Relaxed structures from a DFT study of the reaction SnH3* → SnH* + H2(g) (elimination from an adsorbed fragment; the group's H leaves with one of its own H atoms) at two bonded surface atoms (Ge-SnH3 and Ge-H) on otherwise H-covered Si(110)

They can include metastable forms and reference structures, such as a clean host or a free molecule. Learned potentials proposed many of the starting structures, and made any amorphous part.

A slab (Ge2H26Si58Sn), relaxed in r2SCAN+rVV10 with the first 24 atoms held:
87
Lattice="11.5311 0 0 0 10.8716 0 0 0 25" pbc="T T F"
H 0 0.499 6
H 3.844 0.499 6
H 7.687 0.499 6
H 1.922 3.578 6
H 5.766 3.578 6
H 9.609 3.578 6
H 0 5.934 6
H 3.844 5.934 6
H 7.687 5.934 6
H 1.922 9.014 6
H 5.766 9.014 6
H 9.609 9.014 6
Si 0 1.359 7.217
Si 3.844 1.359 7.217
Si 7.687 1.359 7.217
Si 1.922 2.718 7.217
Si 5.766 2.718 7.217
Si 9.609 2.718 7.217
Si 0 6.795 7.217
Si 3.844 6.795 7.217
Si 7.687 6.795 7.217
Si 1.922 8.154 7.217
Si 5.766 8.154 7.217
Si 9.609 8.154 7.217
Si 0.003 0.001 9.129
Si 3.847 0.004 9.132
Si 7.686 0.002 9.132
Si 1.925 4.076 9.13
Si 5.767 4.073 9.14
Si 9.607 4.075 9.13
Si 0 5.429 9.127
Si 3.847 5.434 9.129
Si 7.687 5.433 9.127
Si 1.923 9.516 9.128
Si 5.767 9.513 9.132
Si 9.61 9.517 9.127
Si 0.003 1.365 11.044
Si 9.609 2.718 11.049
Si 0 6.789 11.042
Si 3.844 6.796 11.043
Si 7.693 6.798 11.041
Si 1.918 8.148 11.04
Si 5.769 8.151 11.05
Si 9.616 8.155 11.042
Si 3.849 1.358 11.057
Si 7.685 1.36 11.055
Si 1.926 2.72 11.053
Si 5.766 2.725 11.078
Si 0.003 0.012 12.964
Si 1.922 4.078 12.972
Si 5.771 4.109 12.993
Si 9.611 4.076 12.97
Si 0 5.439 12.967
Si 3.838 5.447 12.97
Si 7.7 5.452 12.964
Si 1.914 9.511 12.953
Si 5.771 9.494 12.979
Si 9.62 9.518 12.956
Si 3.845 10.844 12.956
Si 7.69 10.862 12.967
Ge 3.82 1.34 14.904
Si 7.712 1.342 14.882
Si 11.526 1.372 14.882
Si 1.897 2.728 14.894
Si 9.608 2.709 14.883
Si 0.003 6.81 14.876
Si 3.825 6.815 14.876
Si 7.714 6.816 14.874
Si 5.77 8.13 14.902
Si 1.914 8.164 14.872
Si 9.624 8.166 14.872
Ge 5.795 2.744 14.959
H 7.718 0.472 16.099
H 11.529 0.492 16.091
H 1.903 3.606 16.104
H 9.6 3.584 16.096
H 0.001 5.939 16.092
H 3.761 5.933 16.08
H 7.779 5.928 16.073
H 1.913 9.042 16.082
H 5.774 9.013 16.108
H 9.625 9.042 16.083
H 3.814 0.447 16.158
Sn 5.796 3.762 17.373
H 5.778 5.462 17.522
H 4.411 3.134 18.167
H 7.194 3.166 18.171

A slab (Ge2H24Si58Sn), relaxed in r2SCAN+rVV10 with the first 24 atoms held:
85
Lattice="11.5311 0 0 0 10.8716 0 0 0 25" pbc="T T F"
H 0 0.499 6
H 3.844 0.499 6
H 7.687 0.499 6
H 1.922 3.578 6
H 5.766 3.578 6
H 9.609 3.578 6
H 0 5.934 6
H 3.844 5.934 6
H 7.687 5.934 6
H 1.922 9.014 6
H 5.766 9.014 6
H 9.609 9.014 6
Si 0 1.359 7.217
Si 3.844 1.359 7.217
Si 7.687 1.359 7.217
Si 1.922 2.718 7.217
Si 5.766 2.718 7.217
Si 9.609 2.718 7.217
Si 0 6.795 7.217
Si 3.844 6.795 7.217
Si 7.687 6.795 7.217
Si 1.922 8.154 7.217
Si 5.766 8.154 7.217
Si 9.609 8.154 7.217
Si 0 -0.001 9.127
Si 3.845 0 9.13
Si 7.686 0.003 9.136
Si 1.923 4.079 9.129
Si 5.765 4.073 9.134
Si 9.608 4.072 9.132
Si 3.847 5.433 9.125
Si 7.688 5.431 9.125
Si 11.526 5.434 9.13
Si 1.922 9.515 9.129
Si 5.767 9.515 9.132
Si 9.608 9.518 9.126
Si 0.008 1.357 11.046
Si 1.928 2.712 11.042
Si 3.844 6.806 11.034
Si 7.691 6.797 11.035
Si 11.518 6.801 11.044
Si 1.913 8.148 11.043
Si 9.6 8.171 11.049
Si 3.849 1.349 11.054
Si 7.683 1.358 11.063
Si 5.766 2.717 11.06
Si 9.611 2.71 11.053
Si 5.773 8.156 11.053
Si 3.849 5.412 12.925
Si 7.692 5.441 12.948
Si 0.007 -0.001 12.966
Si 7.666 0.041 13.018
Si 1.911 4.073 12.956
Si 5.772 4.079 12.977
Si 9.607 4.076 12.966
Si 11.527 5.438 12.957
Si 1.925 9.489 12.971
Si 5.774 9.501 12.986
Si 9.6 9.551 12.961
Si 3.842 10.84 12.962
Si 3.883 6.787 14.816
Ge 3.83 1.362 14.886
Si 7.647 1.438 14.937
Si 11.501 1.366 14.873
Si 1.875 2.712 14.865
Si 9.597 2.726 14.889
Si 0.004 6.795 14.873
Si 7.757 6.804 14.856
Si 1.939 8.112 14.893
Si 5.813 8.114 14.9
Si 9.643 8.179 14.854
Ge 5.727 2.876 15.049
H 3.795 0.468 16.141
H 7.678 0.547 16.138
H 11.519 0.495 16.088
H 1.861 3.603 16.067
H 9.648 3.613 16.092
H 3.825 5.819 16.05
H 7.847 5.931 16.057
H 11.5 5.927 16.09
H 1.972 8.976 16.111
H 5.764 8.971 16.123
H 9.631 9.031 16.083
Sn 4.804 4.33 17.18
H 6.178 5.435 17.286
